Relaxed structures: R-3m PdCoO2(0001) on P-4m2 InGaAs2(100) [zincblende (110)]

11 cells of PdCoO2(0001) on 3 of InGaAs2(100), with [41-50] along [011]; the film is strained by +1.0% and −3.9% in the plane and +0.8% along its normal. The learned potential PET-MAD placed the film on the substrate, for up to three pairs of terminations. DFT then relaxed up to 6 Å on each side of the interface, with the rest of the substrate held and the rest of the film rigid, and the same atoms of each slab alone.

The interface (36 As, 22 Co, 18 Ga, 18 In, 44 O and 22 Pd atoms), relaxed in r2SCAN+rVV10:
160
Lattice="4.1287 5.929 0 -8.2574 5.929 0 0 0 48" pbc="T T F"
As -2.07 4.101 6.567
As 2.058 4.101 6.567
As -2.07 10.031 6.567
In -4.135 5.509 7.206
In -0.006 5.509 7.206
In -4.135 11.438 7.206
As 0 1.605 8.814
Ga -2.063 2.978 8.767
Ga 2.066 2.978 8.767
As -4.128 7.534 8.814
As 0 7.534 8.814
Ga -2.063 8.907 8.767
As -2.064 4.307 10.883
As 2.065 4.307 10.883
In -4.128 5.923 10.906
In 0.001 5.923 10.906
As -2.064 10.236 10.883
In -4.128 11.852 10.906
As 0 1.602 12.955
Ga -2.064 2.965 12.955
Ga 2.064 2.965 12.955
As -4.129 7.531 12.955
As 0 7.531 12.955
Ga -2.064 8.893 12.955
In 0 0 15.02
As -2.064 4.327 15.02
As 2.064 4.327 15.02
In -4.129 5.929 15.02
In 0 5.929 15.02
As -2.064 10.256 15.02
As 0 1.602 17.084
Ga -2.064 2.965 17.084
Ga 2.064 2.965 17.084
As -4.129 7.531 17.084
As 0 7.531 17.084
Ga -2.064 8.893 17.084
In 0 0 19.148
As -2.064 4.327 19.148
As 2.064 4.327 19.148
In -4.129 5.929 19.148
In 0 5.929 19.148
As -2.064 10.256 19.148
As 0 1.602 21.213
Ga -2.064 2.965 21.213
Ga 2.064 2.965 21.213
As -4.129 7.531 21.213
As 0 7.531 21.213
Ga -2.064 8.893 21.213
In 0 0 23.277
As -2.064 4.327 23.277
As 2.064 4.327 23.277
In -4.129 5.929 23.277
In 0 5.929 23.277
As -2.064 10.256 23.277
As 0.004 1.61 25.341
Ga -2.06 2.976 25.319
As -4.109 7.539 25.341
As 0.014 7.545 25.328
Ga -6.181 8.863 25.303
Ga -2.04 8.905 25.326
As 2.061 4.314 27.337
As -2.035 4.353 27.346
In -4.123 5.946 27.403
In 0.012 5.966 27.392
As -2.042 10.223 27.396
In -4.125 11.824 27.354
As 0.198 7.513 29.534
Ga -2.148 3.437 29.617
Ga -1.863 9.133 29.619
Ga 2.149 3.788 29.722
As -0.247 0.865 29.829
As -3.996 7.144 29.775
Pd -4.175 3.145 31.543
Pd 3.017 5.31 31.523
Pd -2.342 7.428 31.548
Pd -4.897 8.507 31.547
Pd -1.428 2.041 31.571
Pd 0.738 3.714 31.574
Pd -1.903 4.718 31.575
Pd -4.534 5.848 31.636
Pd 0.334 6.446 31.62
Pd -2.625 10.146 31.592
Pd -7.141 6.911 31.671
O -1.537 2.096 33.686
O -4.157 3.168 33.681
O 0.707 3.695 33.725
O -1.901 4.785 33.718
O 2.963 5.295 33.685
O -4.551 5.815 33.724
O 0.348 6.359 33.701
O -7.117 6.926 33.737
O -2.259 7.462 33.677
O -4.915 8.566 33.682
O -2.668 10.184 33.725
Co -0.512 0.835 34.667
Co -0.89 3.534 34.686
Co -3.514 4.605 34.682
Co 1.362 5.143 34.684
Co -6.139 5.681 34.711
Co -1.26 6.222 34.681
Co -3.887 7.304 34.659
Co 0.99 7.841 34.658
Co -6.515 8.388 34.687
Co -1.64 8.92 34.663
Co -4.269 10.002 34.678
O 2.01 6.609 35.646
O -0.611 7.684 35.647
O -3.243 8.752 35.647
O 0.131 2.281 35.657
O -2.502 3.359 35.654
O 2.383 3.911 35.662
O -5.124 4.427 35.664
O -0.246 4.984 35.666
O -2.877 6.068 35.654
O -5.479 7.149 35.66
O -3.636 11.457 35.663
Pd 0.126 2.284 37.646
Pd -2.501 3.362 37.646
Pd 2.378 3.901 37.646
Pd -5.129 4.44 37.646
Pd -0.249 4.979 37.646
Pd -2.877 6.057 37.646
Pd 2.003 6.596 37.646
Pd -5.504 7.135 37.646
Pd -0.625 7.674 37.646
Pd -3.252 8.752 37.646
Pd -3.627 11.447 37.646
O 0.121 2.28 39.609
O -2.506 3.358 39.609
O 2.373 3.897 39.609
O -5.134 4.436 39.609
O -0.255 4.975 39.609
O -2.882 6.053 39.609
O 1.997 6.592 39.609
O -5.509 7.131 39.609
O -0.63 7.67 39.609
O -3.257 8.748 39.609
O -3.632 11.443 39.609
Co -1.488 2.116 40.615
Co -4.115 3.195 40.615
Co 0.764 3.733 40.615
Co -1.863 4.811 40.615
Co 3.016 5.35 40.615
Co -4.491 5.889 40.615
Co 0.389 6.428 40.615
Co -7.118 6.968 40.615
Co -2.239 7.506 40.615
Co -4.866 8.585 40.615
Co -2.614 10.201 40.615
O -0.476 0.87 41.501
O -0.851 3.565 41.501
O -3.478 4.643 41.501
O 1.401 5.182 41.501
O -6.106 5.721 41.501
O -1.227 6.26 41.501
O -3.854 7.338 41.501
O 1.025 7.877 41.501
O -6.481 8.416 41.501
O -1.602 8.955 41.501
O -4.229 10.033 41.501

The strained slab of R-3m PdCoO2(0001) alone (22 Co, 44 O and 22 Pd atoms), relaxed in r2SCAN+rVV10:
88
Lattice="4.1287 5.929 0 -8.2574 5.929 0 0 0 23.04" pbc="T T F"
Pd -1.484 2.112 6.586
Pd -4.111 3.19 6.586
Pd 0.768 3.729 6.586
Pd -1.859 4.807 6.586
Pd 3.02 5.346 6.586
Pd -4.487 5.885 6.586
Pd 0.393 6.424 6.586
Pd -7.114 6.963 6.586
Pd -2.235 7.502 6.586
Pd -4.862 8.58 6.586
Pd -2.61 10.197 6.586
O -1.517 2.083 8.636
O -4.144 3.161 8.636
O 0.735 3.7 8.636
O -1.892 4.778 8.636
O 2.987 5.317 8.636
O -4.52 5.856 8.636
O 0.359 6.395 8.636
O -7.147 6.934 8.636
O -2.268 7.473 8.636
O -4.895 8.551 8.636
O -2.643 10.168 8.636
Co -0.499 0.841 9.612
Co -0.874 3.536 9.612
Co -3.501 4.614 9.611
Co 1.378 5.153 9.611
Co -6.129 5.692 9.611
Co -1.25 6.231 9.612
Co -3.877 7.309 9.612
Co 1.003 7.848 9.611
Co -6.504 8.387 9.611
Co -1.625 8.926 9.612
Co -4.252 10.004 9.612
O 0.144 2.294 10.592
O -2.483 3.372 10.593
O 2.396 3.911 10.593
O -5.111 4.451 10.592
O -0.231 4.99 10.592
O -2.859 6.067 10.592
O 2.02 6.606 10.593
O -5.486 7.145 10.592
O -0.606 7.684 10.592
O -3.234 8.762 10.592
O -3.609 11.458 10.592
Pd 0.138 2.291 12.593
Pd -2.489 3.369 12.593
Pd 2.39 3.908 12.593
Pd -5.117 4.447 12.593
Pd -0.237 4.986 12.593
Pd -2.865 6.064 12.593
Pd 2.015 6.603 12.593
Pd -5.492 7.142 12.593
Pd -0.613 7.681 12.593
Pd -3.24 8.759 12.593
Pd -3.615 11.454 12.593
O 0.133 2.287 14.556
O -2.494 3.365 14.556
O 2.385 3.904 14.556
O -5.122 4.443 14.556
O -0.242 4.982 14.556
O -2.87 6.06 14.556
O 2.01 6.599 14.556
O -5.497 7.138 14.556
O -0.618 7.677 14.556
O -3.245 8.755 14.556
O -3.62 11.45 14.556
Co -1.476 2.123 15.562
Co -4.103 3.201 15.562
Co 0.776 3.74 15.562
Co -1.851 4.818 15.562
Co 3.028 5.357 15.562
Co -4.479 5.896 15.562
Co 0.401 6.435 15.562
Co -7.106 6.974 15.562
Co -2.227 7.513 15.562
Co -4.854 8.591 15.562
Co -2.602 10.208 15.562
O -0.464 0.877 16.447
O -0.839 3.572 16.447
O -3.466 4.65 16.447
O 1.413 5.189 16.447
O -6.094 5.728 16.447
O -1.214 6.267 16.447
O -3.842 7.345 16.447
O 1.038 7.884 16.447
O -6.469 8.423 16.447
O -1.59 8.962 16.447
O -4.217 10.04 16.447

The interface (36 As, 22 Co, 18 Ga, 18 In, 44 O and 22 Pd atoms), relaxed in r2SCAN+rVV10:
160
Lattice="4.1287 5.929 0 -8.2574 5.929 0 0 0 50.4" pbc="T T F"
As -0.004 1.472 7.643
As -4.133 7.401 7.643
As -0.004 7.401 7.643
Ga -2.068 2.571 8.411
Ga -6.197 8.5 8.411
Ga -2.068 8.5 8.411
In 0.001 0.029 9.877
In -4.128 5.958 9.877
In 0.001 5.958 9.877
As -2.065 4.346 10.072
As 2.063 4.346 10.072
As -2.065 10.274 10.072
As 0.002 1.565 12.048
As -4.127 7.494 12.048
As 0.002 7.494 12.048
Ga -2.063 2.944 12.114
Ga -6.191 8.873 12.114
Ga -2.063 8.873 12.114
In 0 0 14.149
As -2.064 4.327 14.149
As 2.064 4.327 14.149
In -4.129 5.929 14.149
In 0 5.929 14.149
As -2.064 10.256 14.149
As 0 1.602 16.213
Ga -2.064 2.965 16.213
Ga 2.064 2.965 16.213
As -4.129 7.531 16.213
As 0 7.531 16.213
Ga -2.064 8.893 16.213
In 0 0 18.278
As -2.064 4.327 18.278
As 2.064 4.327 18.278
In -4.129 5.929 18.278
In 0 5.929 18.278
As -2.064 10.256 18.278
As 0 1.602 20.342
Ga -2.064 2.965 20.342
Ga 2.064 2.965 20.342
As -4.129 7.531 20.342
As 0 7.531 20.342
Ga -2.064 8.893 20.342
In 0 0 22.407
As -2.064 4.327 22.407
As 2.064 4.327 22.407
In -4.129 5.929 22.407
In 0 5.929 22.407
As -2.064 10.256 22.407
As 0 1.602 24.471
Ga -2.064 2.965 24.471
Ga 2.064 2.965 24.471
As -4.129 7.531 24.471
As 0 7.531 24.471
Ga -2.064 8.893 24.471
As 2.101 4.333 26.528
As -2.005 4.37 26.519
In -8.226 5.938 26.526
In -4.127 5.89 26.499
In 0.066 5.938 26.518
As -2.063 10.24 26.544
As -4.188 7.525 28.52
As 0.062 7.633 28.504
As 0.017 1.541 28.625
Ga -1.986 3.042 28.595
Ga 1.993 3.025 28.619
Ga -2.11 8.857 28.605
In -7.345 6.271 30.817
In -4.007 6.383 30.837
In 0.654 6.807 30.862
As -1.956 3.844 31.035
As 1.736 4.022 30.995
As -2.377 9.308 31.083
Pd -0.159 4.038 32.615
Pd 2.098 5.63 32.828
Pd 0.153 1.389 32.939
Pd -2.481 2.437 32.861
Pd -2.858 5.103 32.856
Pd -5.517 6.237 32.892
Pd -3.196 7.86 32.868
Pd -5.829 8.909 32.946
Pd -0.99 9.448 32.937
Pd -3.545 10.486 32.883
Pd -0.651 6.735 32.953
O -0.202 4.048 34.939
O 0.152 1.356 35.05
O -2.472 2.406 34.986
O -2.845 5.144 34.978
O 2.049 5.678 34.973
O -5.474 6.203 35.017
O -0.603 6.747 35.048
O -3.221 7.803 35
O -5.829 8.873 35.014
O -0.928 9.434 35.015
O -3.598 10.533 34.991
Co -1.813 3.882 35.944
Co -1.451 1.186 35.985
Co 0.801 2.809 35.974
Co 3.059 4.424 35.964
Co -4.442 4.962 35.979
Co 0.428 5.494 35.958
Co -7.08 6.042 35.991
Co -2.199 6.576 35.989
Co -4.825 7.651 35.989
Co 0.061 8.191 35.994
Co -2.567 9.272 35.967
O -0.809 2.653 36.949
O 1.457 4.263 36.944
O -1.173 5.322 36.947
O -4.175 9.116 36.95
O -3.409 3.726 36.951
O -6.052 4.788 36.954
O 3.694 5.872 36.959
O -3.81 6.412 36.962
O 1.066 6.939 36.959
O -6.439 7.497 36.965
O -1.559 8.036 36.961
Pd -0.807 2.637 38.946
Pd -3.435 3.715 38.946
Pd 1.445 4.254 38.946
Pd -6.062 4.793 38.946
Pd -1.183 5.332 38.946
Pd 3.697 5.871 38.946
Pd -3.81 6.41 38.946
Pd 1.069 6.949 38.946
Pd -6.437 7.488 38.946
Pd -1.558 8.027 38.946
Pd -4.185 9.105 38.946
O -0.813 2.633 40.909
O -3.44 3.711 40.909
O 1.44 4.25 40.909
O -6.067 4.789 40.909
O -1.188 5.328 40.909
O 3.691 5.867 40.909
O -3.815 6.406 40.909
O 1.064 6.945 40.909
O -6.443 7.484 40.909
O -1.563 8.023 40.909
O -4.191 9.101 40.909
Co 0.206 1.391 41.914
Co -2.421 2.469 41.914
Co -0.169 4.086 41.914
Co -2.797 5.164 41.914
Co 2.083 5.703 41.914
Co -5.424 6.242 41.914
Co -0.545 6.781 41.914
Co -3.172 7.859 41.914
Co -5.799 8.937 41.914
Co -0.92 9.476 41.914
Co -3.547 10.554 41.914
O -1.409 1.223 42.8
O 0.843 2.84 42.8
O -1.785 3.918 42.8
O 3.095 4.457 42.8
O -4.412 4.996 42.8
O 0.467 5.535 42.8
O -7.039 6.074 42.8
O -2.16 6.613 42.8
O -4.787 7.691 42.8
O 0.092 8.23 42.8
O -2.535 9.308 42.8

The interface (36 As, 22 Co, 18 Ga, 18 In, 44 O and 22 Pd atoms), relaxed in r2SCAN+rVV10:
160
Lattice="4.1287 5.929 0 -8.2574 5.929 0 0 0 48" pbc="T T F"
As -2.07 4.101 6.758
As 2.058 4.101 6.758
As -2.07 10.031 6.758
In -4.135 5.509 7.397
In -0.006 5.509 7.397
In -4.135 11.438 7.397
As 0 1.605 9.005
Ga -2.063 2.978 8.958
Ga 2.066 2.978 8.958
As -4.128 7.534 9.005
As 0 7.534 9.005
Ga -2.063 8.907 8.958
As -2.064 4.307 11.074
As 2.065 4.307 11.074
In -4.128 5.923 11.097
In 0.001 5.923 11.097
As -2.064 10.236 11.074
In -4.128 11.852 11.097
As 0 1.602 13.146
Ga -2.064 2.965 13.146
Ga 2.064 2.965 13.146
As -4.129 7.531 13.146
As 0 7.531 13.146
Ga -2.064 8.893 13.146
In 0 0 15.21
As -2.064 4.327 15.21
As 2.064 4.327 15.21
In -4.129 5.929 15.21
In 0 5.929 15.21
As -2.064 10.256 15.21
As 0 1.602 17.275
Ga -2.064 2.965 17.275
Ga 2.064 2.965 17.275
As -4.129 7.531 17.275
As 0 7.531 17.275
Ga -2.064 8.893 17.275
In 0 0 19.339
As -2.064 4.327 19.339
As 2.064 4.327 19.339
In -4.129 5.929 19.339
In 0 5.929 19.339
As -2.064 10.256 19.339
As 0 1.602 21.404
Ga -2.064 2.965 21.404
Ga 2.064 2.965 21.404
As -4.129 7.531 21.404
As 0 7.531 21.404
Ga -2.064 8.893 21.404
In 0 0 23.468
As -2.064 4.327 23.468
As 2.064 4.327 23.468
In -4.129 5.929 23.468
In 0 5.929 23.468
As -2.064 10.256 23.468
Ga -2.113 2.883 25.47
Ga -6.184 8.837 25.476
Ga -2.024 8.905 25.494
As -0.015 1.569 25.591
As -0.044 7.444 25.595
As -4.075 7.552 25.565
As -6.028 4.582 27.379
As 2.083 4.324 27.473
In -0.128 5.593 27.486
As -2.232 4.152 27.556
In -3.94 6.075 27.741
In -4.111 11.773 27.666
As -0.355 7.31 29.393
As -3.906 8.047 29.449
Ga -1.791 9.274 29.407
As -0.076 1.748 29.486
Ga -2.361 2.602 29.459
Ga 2.056 2.976 29.476
O -0.768 6.941 31.169
O -1.297 9.638 31.185
O -0.093 1.515 31.298
O -2.682 2.681 31.295
O 2.114 3.183 31.314
O -0.466 4.243 31.298
O -3.105 5.314 31.257
O 1.792 5.874 31.289
O -5.75 6.415 31.283
O -3.572 7.959 31.26
O -3.865 10.702 31.285
Co -4.717 5.167 32.228
Co -2.476 6.743 32.236
Co -1.722 1.376 32.302
Co 0.514 3.028 32.322
Co -2.071 4.122 32.286
Co 2.797 4.642 32.283
Co 0.2 5.693 32.253
Co -7.325 6.198 32.28
Co -5.134 7.823 32.317
Co -0.208 8.414 32.264
Co -2.878 9.476 32.277
O -3.719 3.922 33.233
O -6.331 4.967 33.238
O -1.439 5.574 33.232
O -4.066 6.584 33.235
O 0.802 7.181 33.239
O -1.816 8.215 33.211
O -1.074 2.85 33.272
O 1.165 4.471 33.265
O 3.426 6.071 33.261
O -6.716 7.677 33.276
O -4.455 9.298 33.263
Pd -3.723 3.909 35.243
Pd -6.348 4.977 35.246
Pd -1.465 5.539 35.243
Pd -4.082 6.595 35.246
Pd 0.794 7.158 35.248
Pd -1.828 8.218 35.235
Pd -1.08 2.838 35.259
Pd 1.156 4.454 35.258
Pd 3.411 6.063 35.256
Pd -6.712 7.677 35.261
Pd -4.461 9.297 35.255
O -1.098 2.825 37.242
O -3.725 3.903 37.242
O 1.154 4.442 37.242
O -6.353 4.981 37.242
O -1.473 5.52 37.242
O 3.406 6.059 37.242
O -4.101 6.598 37.242
O 0.779 7.137 37.242
O -6.728 7.676 37.242
O -1.849 8.215 37.242
O -4.476 9.293 37.242
Co -0.081 1.585 38.218
Co -2.708 2.663 38.218
Co 2.171 3.202 38.218
Co -0.456 4.28 38.218
Co -3.083 5.358 38.218
Co 1.796 5.897 38.218
Co -5.711 6.436 38.218
Co -0.831 6.975 38.218
Co -3.459 8.053 38.218
Co -1.207 9.67 38.218
Co -3.834 10.748 38.218
O -1.689 1.422 39.173
O 0.563 3.039 39.173
O -2.064 4.117 39.173
O 2.815 4.656 39.173
O -4.691 5.195 39.173
O 0.188 5.734 39.173
O -7.319 6.273 39.173
O -2.439 6.812 39.173
O -5.067 7.89 39.173
O -0.187 8.429 39.173
O -2.815 9.507 39.173
Pd -1.686 1.425 41.251
Pd 0.566 3.042 41.251
Pd -2.062 4.12 41.251
Pd 2.818 4.659 41.251
Pd -4.689 5.198 41.251
Pd 0.19 5.737 41.251
Pd -7.316 6.276 41.251
Pd -2.437 6.815 41.251
Pd -5.064 7.893 41.251
Pd -0.185 8.432 41.251
Pd -2.812 9.51 41.251

The strained slab of R-3m PdCoO2(0001) alone (22 Co, 44 O and 22 Pd atoms), relaxed in r2SCAN+rVV10:
88
Lattice="4.1287 5.929 0 -8.2574 5.929 0 0 0 23.04" pbc="T T F"
O -0.104 1.548 6.564
O -2.731 2.626 6.564
O 2.148 3.165 6.564
O -0.479 4.243 6.564
O -3.107 5.321 6.564
O 1.773 5.86 6.564
O -5.734 6.399 6.564
O -0.855 6.938 6.564
O -3.482 8.016 6.564
O -1.23 9.633 6.564
O -3.857 10.711 6.564
Co -1.718 1.38 7.461
Co 0.534 2.997 7.461
Co -2.094 4.075 7.461
Co 2.785 4.614 7.461
Co -4.721 5.153 7.461
Co 0.158 5.692 7.46
Co -7.349 6.231 7.461
Co -2.469 6.77 7.46
Co -5.097 7.848 7.461
Co -0.217 8.387 7.461
Co -2.844 9.465 7.461
O -1.074 2.834 8.466
O -3.702 3.912 8.466
O 1.178 4.451 8.466
O -6.329 4.99 8.466
O -1.449 5.529 8.466
O 3.43 6.068 8.466
O -4.077 6.607 8.466
O 0.802 7.146 8.466
O -6.704 7.684 8.466
O -1.825 8.223 8.466
O -4.452 9.302 8.466
Pd -1.083 2.826 10.441
Pd -3.71 3.904 10.441
Pd 1.17 4.443 10.441
Pd -6.337 4.982 10.441
Pd -1.458 5.521 10.441
Pd 3.422 6.06 10.441
Pd -4.085 6.599 10.441
Pd 0.794 7.138 10.441
Pd -6.713 7.677 10.441
Pd -1.833 8.216 10.441
Pd -4.461 9.294 10.441
O -1.089 2.82 12.442
O -3.716 3.898 12.442
O 1.163 4.437 12.442
O -6.344 4.976 12.442
O -1.464 5.515 12.442
O 3.415 6.054 12.442
O -4.092 6.593 12.442
O 0.788 7.132 12.442
O -6.719 7.671 12.442
O -1.84 8.21 12.442
O -4.467 9.288 12.442
Co -0.072 1.58 13.417
Co -2.699 2.658 13.417
Co 2.18 3.197 13.417
Co -0.447 4.275 13.417
Co -3.074 5.353 13.417
Co 1.805 5.892 13.417
Co -5.702 6.431 13.417
Co -0.822 6.97 13.417
Co -3.45 8.048 13.417
Co -1.198 9.665 13.417
Co -3.825 10.743 13.417
O -1.679 1.418 14.373
O 0.572 3.034 14.373
O -2.055 4.112 14.373
O 2.824 4.652 14.373
O -4.682 5.191 14.373
O 0.197 5.729 14.373
O -7.309 6.269 14.373
O -2.43 6.808 14.373
O -5.058 7.886 14.373
O -0.178 8.425 14.373
O -2.806 9.502 14.373
Pd -1.677 1.42 16.45
Pd 0.575 3.037 16.45
Pd -2.052 4.115 16.45
Pd 2.827 4.654 16.45
Pd -4.68 5.193 16.45
Pd 0.2 5.732 16.45
Pd -7.307 6.271 16.45
Pd -2.428 6.81 16.45
Pd -5.055 7.888 16.45
Pd -0.176 8.427 16.45
Pd -2.803 9.505 16.45
